Relaxed point defects in CdZn4Te5 (P3m1)

Each is one defect in a periodic cell, named by the atoms that it adds and removes. Nearby atoms may have rearranged, and its site needn't be the most stable one. Unless it was free, the lattice is the bulk crystal's, which may come from another functional.

Au in place of one Cd atom (AuCd7Te40Zn32, charge -1), relaxed in r2SCAN+rVV10:
80
Lattice="8.68 0 0 4.34 7.5171 0 0 0 35.9829" pbc="T T T"
Cd 0.039 0.046 0.049
Cd 4.382 0.062 0.063
Cd 2.211 3.808 0.06
Cd 6.56 3.81 0.069
Te 6.494 3.727 2.835
Te 10.819 3.718 2.826
Te 8.648 7.484 2.83
Te 12.983 7.478 2.808
Zn 4.302 2.459 3.724
Zn 6.457 6.222 3.743
Zn 10.802 6.209 3.731
Zn 8.644 2.447 3.755
Te 8.699 2.274 6.334
Te 4.396 2.594 6.322
Te 10.887 6.256 6.312
Te 6.428 6.379 6.325
Cd 6.709 3.862 7.337
Cd 4.37 0.04 7.358
Cd 10.78 3.738 7.383
Au 4.288 7.395 7.698
Te 2.15 3.722 10.223
Te 6.512 3.733 10.201
Te 8.669 7.483 10.205
Te 4.327 7.471 10.309
Zn 4.33 2.465 11.04
Zn 8.651 2.456 11.08
Zn 6.493 6.215 11.082
Zn 10.829 6.22 11.077
Te 4.361 2.516 13.728
Te 8.702 2.521 13.758
Te 6.541 6.269 13.759
Te 10.862 6.269 13.755
Zn 0.03 0.018 14.591
Zn 4.372 0.026 14.61
Zn 2.204 3.776 14.608
Zn 6.538 3.775 14.608
Te 2.171 3.739 17.274
Te 6.508 3.74 17.273
Te 4.338 7.498 17.262
Te 8.678 7.505 17.275
Zn 4.332 2.478 18.146
Zn 8.67 2.472 18.136
Zn 6.499 6.236 18.135
Zn 10.84 6.235 18.135
Te 4.343 2.507 20.797
Te 8.683 2.506 20.791
Te 6.512 6.265 20.79
Te 10.853 6.265 20.791
Zn 0.012 0.01 21.667
Zn 4.352 0.009 21.668
Zn 2.181 3.769 21.669
Zn 6.523 3.77 21.668
Te 2.161 3.737 24.31
Te 6.502 3.737 24.309
Te 4.331 7.494 24.309
Te 8.671 7.494 24.309
Zn 4.322 2.47 25.187
Zn 8.662 2.47 25.189
Zn 6.492 6.229 25.189
Zn 10.832 6.229 25.19
Te 4.344 2.508 27.817
Te 8.684 2.508 27.819
Te 6.514 6.267 27.819
Te 10.854 6.267 27.819
Zn 0.015 0.013 28.713
Zn 4.355 0.014 28.711
Zn 2.185 3.772 28.711
Zn 6.525 3.772 28.71
Te 6.485 3.74 31.331
Te 10.825 3.74 31.331
Te 8.654 7.5 31.332
Te 12.996 7.497 31.334
Zn 4.302 2.475 32.227
Zn 8.641 2.473 32.224
Zn 6.474 6.23 32.229
Zn 10.809 6.231 32.225
Te 4.368 2.547 34.826
Te 8.705 2.537 34.823
Te 6.54 6.296 34.828
Te 10.867 6.297 34.823

Au in place of one Cd atom (AuCd17Te90Zn72, charge +1), relaxed in r2SCAN+rVV10:
180
Lattice="13.02 0 0 6.51 11.2757 0 0 0 35.9829" pbc="T T T"
Cd 4.303 0.024 -0.001
Cd 6.512 3.795 0.014
Cd 10.896 3.809 0.001
Cd 15.165 3.776 -0.003
Cd 8.717 7.562 0.003
Cd 13.042 7.564 0.007
Au 0.023 0.041 0.075
Te 19.522 11.27 2.739
Te 6.481 3.733 2.799
Te 10.828 3.74 2.79
Te 15.159 3.74 2.786
Te 8.657 7.496 2.791
Te 12.994 7.495 2.795
Te 17.342 7.513 2.783
Te 10.821 11.247 2.787
Te 15.176 11.255 2.782
Zn 12.983 2.455 3.649
Zn 8.618 10 3.646
Zn 17.362 10.017 3.645
Zn 4.299 2.472 3.651
Zn 8.655 2.478 3.652
Zn 6.479 6.24 3.651
Zn 10.814 6.233 3.66
Zn 15.164 6.24 3.652
Zn 12.993 9.995 3.654
Te 4.357 2.534 6.273
Te 8.698 2.54 6.274
Te 13.039 2.536 6.273
Te 6.53 6.294 6.273
Te 10.866 6.293 6.28
Te 15.215 6.296 6.273
Te 8.698 10.052 6.27
Te 13.042 10.055 6.275
Te 17.383 10.058 6.265
Cd 0.031 0.041 7.472
Cd 4.365 0.038 7.468
Cd 8.712 0.043 7.467
Cd 2.196 3.796 7.469
Cd 6.535 3.797 7.469
Cd 10.88 3.794 7.469
Cd 4.373 7.561 7.466
Cd 8.705 7.56 7.468
Cd 13.048 7.554 7.466
Te 2.171 3.737 10.258
Te 6.51 3.737 10.258
Te 10.851 3.737 10.258
Te 4.341 7.497 10.256
Te 8.681 7.495 10.257
Te 13.021 7.496 10.256
Te 6.511 11.254 10.259
Te 10.851 11.254 10.257
Te 15.192 11.254 10.256
Zn 4.338 2.478 11.135
Zn 8.679 2.478 11.134
Zn 13.018 2.478 11.135
Zn 6.509 6.237 11.134
Zn 10.849 6.236 11.134
Zn 15.189 6.237 11.134
Zn 8.679 9.994 11.135
Zn 13.019 9.995 11.134
Zn 17.359 9.995 11.136
Te 4.363 2.521 13.766
Te 8.703 2.521 13.766
Te 13.043 2.521 13.767
Te 6.533 6.28 13.766
Te 10.873 6.28 13.766
Te 15.214 6.28 13.766
Te 8.703 10.038 13.766
Te 13.044 10.038 13.765
Te 17.383 10.039 13.767
Zn 0.027 0.02 14.647
Zn 4.367 0.019 14.646
Zn 8.707 0.02 14.646
Zn 2.197 3.778 14.646
Zn 6.537 3.778 14.646
Zn 10.877 3.778 14.646
Zn 4.367 7.537 14.646
Zn 8.707 7.536 14.646
Zn 13.047 7.536 14.646
Te 2.171 3.748 17.283
Te 6.51 3.748 17.282
Te 10.85 3.748 17.283
Te 4.34 7.506 17.283
Te 8.681 7.506 17.283
Te 13.021 7.506 17.282
Te 6.511 11.265 17.283
Te 10.851 11.265 17.283
Te 15.19 11.265 17.283
Zn 4.338 2.489 18.156
Zn 8.678 2.489 18.156
Zn 13.018 2.489 18.156
Zn 6.508 6.248 18.156
Zn 10.848 6.248 18.156
Zn 15.188 6.248 18.156
Zn 8.678 10.006 18.156
Zn 13.018 10.006 18.156
Zn 17.358 10.006 18.156
Te 4.339 2.504 20.798
Te 8.679 2.504 20.798
Te 13.019 2.504 20.798
Te 6.509 6.263 20.798
Te 10.85 6.263 20.798
Te 15.189 6.263 20.798
Te 8.679 10.021 20.798
Te 13.019 10.021 20.798
Te 17.359 10.021 20.798
Zn 0.001 0.001 21.663
Zn 4.341 0 21.664
Zn 8.681 0 21.664
Zn 2.171 3.759 21.664
Zn 6.51 3.759 21.664
Zn 10.851 3.759 21.664
Zn 4.34 7.517 21.664
Zn 8.681 7.517 21.664
Zn 13.021 7.518 21.664
Te 2.163 3.741 24.308
Te 6.502 3.74 24.308
Te 10.842 3.74 24.308
Te 4.332 7.5 24.308
Te 8.673 7.499 24.307
Te 13.014 7.5 24.309
Te 6.503 11.258 24.307
Te 10.843 11.258 24.309
Te 15.183 11.257 24.308
Zn 4.33 2.483 25.169
Zn 8.671 2.483 25.166
Zn 13.011 2.484 25.166
Zn 6.501 6.242 25.166
Zn 10.842 6.242 25.165
Zn 15.182 6.242 25.169
Zn 8.671 10 25.166
Zn 13.012 10.001 25.17
Zn 17.352 10.001 25.166
Te 4.335 2.504 27.82
Te 8.677 2.506 27.814
Te 13.018 2.509 27.812
Te 6.507 6.265 27.813
Te 10.849 6.266 27.812
Te 15.19 6.264 27.819
Te 8.679 10.023 27.813
Te 13.019 10.027 27.82
Te 17.358 10.024 27.815
Zn 0.002 0.005 28.666
Zn 4.337 0 28.683
Zn 8.684 0.005 28.678
Zn 6.51 3.762 28.671
Zn 10.85 3.763 28.669
Zn 15.187 3.76 28.681
Zn 4.342 7.522 28.677
Zn 8.681 7.519 28.669
Zn 13.021 7.521 28.67
Te 6.471 3.74 31.323
Te 10.814 3.743 31.315
Te 15.15 3.746 31.335
Te 8.646 7.498 31.315
Te 12.988 7.502 31.319
Te 17.329 7.507 31.33
Te 10.814 11.251 31.338
Te 15.162 11.26 31.333
Te 19.511 11.27 31.309
Zn 4.298 2.484 32.172
Zn 8.642 2.493 32.169
Zn 12.969 2.492 32.2
Zn 6.477 6.243 32.168
Zn 10.812 6.244 32.161
Zn 15.153 6.252 32.174
Zn 8.636 9.987 32.199
Zn 12.987 9.998 32.174
Zn 17.347 10.017 32.169
Te 12.994 2.446 34.822
Te 4.325 2.527 34.807
Te 8.687 2.561 34.804
Te 6.529 6.289 34.803
Te 10.872 6.305 34.793
Te 15.219 6.309 34.814
Te 8.588 10.056 34.824
Te 13.044 10.077 34.817
Te 17.478 10.123 34.804
Cd 8.753 0.064 35.979
Cd 4.394 7.605 35.975

Au in place of one Cd atom (AuCd17Te90Zn72, atomic moments summing to 0.7 μB), relaxed in r2SCAN+rVV10:
180
Lattice="13.02 0 0 6.51 11.2757 0 0 0 35.9829" pbc="T T T"
Cd 8.745 0.051 -0.001
Cd 6.504 3.785 0.015
Cd 10.889 3.797 0.001
Cd 8.707 7.564 0.003
Cd 13.038 7.559 0.007
Au 0.047 0.057 0.098
Te 6.479 3.734 2.805
Te 10.825 3.737 2.8
Te 15.157 3.737 2.79
Te 8.653 7.499 2.801
Te 12.991 7.496 2.802
Te 17.335 7.509 2.791
Te 10.815 11.251 2.788
Te 15.168 11.251 2.792
Te 19.508 11.262 2.76
Zn 4.299 2.475 3.648
Zn 12.986 2.45 3.647
Zn 15.163 6.237 3.649
Zn 8.615 10.011 3.647
Zn 17.36 10.017 3.647
Zn 8.652 2.477 3.651
Zn 6.476 6.243 3.651
Zn 10.811 6.234 3.658
Zn 12.984 10.001 3.65
Te 4.356 2.533 6.281
Te 8.696 2.534 6.284
Te 13.037 2.534 6.285
Te 6.526 6.291 6.283
Te 10.864 6.291 6.29
Te 15.211 6.292 6.281
Te 8.697 10.05 6.284
Te 13.037 10.053 6.282
Te 17.379 10.051 6.282
Cd 0.024 0.034 7.462
Cd 4.358 0.033 7.459
Cd 8.705 0.033 7.458
Cd 2.19 3.79 7.459
Cd 6.53 3.791 7.459
Cd 10.874 3.788 7.46
Cd 4.363 7.553 7.459
Cd 8.7 7.554 7.46
Cd 13.043 7.55 7.456
Te 2.17 3.738 10.263
Te 6.509 3.738 10.262
Te 10.85 3.737 10.263
Te 4.34 7.496 10.262
Te 8.68 7.496 10.263
Te 13.02 7.496 10.26
Te 6.51 11.255 10.266
Te 10.85 11.254 10.262
Te 15.19 11.255 10.262
Zn 4.339 2.479 11.13
Zn 8.679 2.48 11.13
Zn 13.019 2.48 11.131
Zn 6.509 6.238 11.13
Zn 10.849 6.238 11.13
Zn 15.189 6.238 11.13
Zn 8.679 9.996 11.131
Zn 13.019 9.996 11.13
Zn 17.359 9.997 11.131
Te 4.361 2.522 13.771
Te 8.702 2.522 13.77
Te 13.042 2.522 13.771
Te 6.532 6.281 13.77
Te 10.871 6.281 13.77
Te 15.212 6.281 13.77
Te 8.701 10.039 13.771
Te 13.042 10.039 13.77
Te 17.382 10.039 13.771
Zn 0.025 0.019 14.645
Zn 4.365 0.019 14.645
Zn 8.705 0.019 14.645
Zn 2.195 3.778 14.645
Zn 6.535 3.778 14.645
Zn 10.875 3.778 14.645
Zn 4.365 7.536 14.645
Zn 8.705 7.536 14.645
Zn 13.045 7.536 14.645
Te 2.171 3.747 17.285
Te 6.511 3.747 17.285
Te 10.851 3.747 17.285
Te 4.341 7.506 17.285
Te 8.681 7.506 17.285
Te 13.021 7.506 17.285
Te 6.511 11.264 17.285
Te 10.851 11.264 17.285
Te 15.191 11.265 17.285
Zn 4.339 2.489 18.159
Zn 8.679 2.489 18.159
Zn 13.019 2.489 18.159
Zn 6.509 6.248 18.159
Zn 10.849 6.248 18.159
Zn 15.189 6.248 18.159
Zn 8.679 10.006 18.159
Zn 13.019 10.006 18.159
Zn 17.359 10.006 18.159
Te 4.339 2.504 20.799
Te 8.679 2.505 20.799
Te 13.02 2.505 20.8
Te 6.51 6.263 20.799
Te 10.85 6.263 20.8
Te 15.189 6.263 20.799
Te 8.68 10.021 20.799
Te 13.019 10.021 20.799
Te 17.359 10.021 20.799
Zn 0 0 21.671
Zn 4.34 0 21.671
Zn 8.68 0 21.671
Zn 2.17 3.759 21.671
Zn 6.51 3.759 21.671
Zn 10.85 3.759 21.671
Zn 4.34 7.517 21.671
Zn 8.68 7.517 21.671
Zn 13.02 7.517 21.672
Te 2.164 3.739 24.31
Te 6.504 3.739 24.31
Te 10.844 3.739 24.309
Te 4.333 7.498 24.309
Te 8.674 7.498 24.309
Te 13.015 7.499 24.31
Te 6.504 11.256 24.308
Te 10.844 11.256 24.31
Te 15.184 11.256 24.309
Zn 4.333 2.482 25.18
Zn 8.674 2.482 25.178
Zn 13.013 2.482 25.178
Zn 6.503 6.241 25.177
Zn 10.844 6.241 25.177
Zn 15.184 6.241 25.18
Zn 8.673 9.999 25.177
Zn 13.014 10 25.18
Zn 17.353 10 25.178
Te 4.334 2.503 27.819
Te 8.675 2.503 27.816
Te 13.016 2.506 27.814
Te 6.504 6.263 27.815
Te 10.848 6.264 27.813
Te 15.187 6.262 27.819
Te 8.677 10.022 27.814
Te 13.016 10.024 27.819
Te 17.356 10.022 27.817
Zn 4.336 -0.001 28.695
Zn 8.68 0.001 28.694
Zn 13.019 0.002 28.685
Zn 6.507 3.759 28.687
Zn 10.847 3.76 28.685
Zn 15.186 3.758 28.694
Zn 8.678 7.517 28.684
Zn 13.019 7.519 28.685
Zn 17.358 7.519 28.691
Te 6.476 3.742 31.326
Te 10.816 3.744 31.32
Te 15.155 3.747 31.335
Te 8.647 7.499 31.319
Te 12.992 7.505 31.324
Te 17.33 7.511 31.334
Te 10.818 11.255 31.337
Te 15.166 11.258 31.338
Te 19.512 11.269 31.317
Zn 4.302 2.487 32.185
Zn 8.645 2.491 32.185
Zn 12.977 2.494 32.215
Zn 6.477 6.245 32.184
Zn 10.815 6.246 32.177
Zn 15.157 6.252 32.188
Zn 8.642 9.993 32.214
Zn 12.989 10.005 32.189
Zn 17.349 10.017 32.202
Te 4.325 2.526 34.813
Te 12.996 2.451 34.825
Te 8.679 2.553 34.815
Te 6.523 6.28 34.814
Te 10.867 6.3 34.804
Te 15.217 6.304 34.822
Te 8.593 10.059 34.826
Te 13.042 10.073 34.826
Te 17.473 10.116 34.828
Cd 4.297 0.018 35.975
Cd 15.157 3.768 35.974
Cd 17.404 7.597 35.977
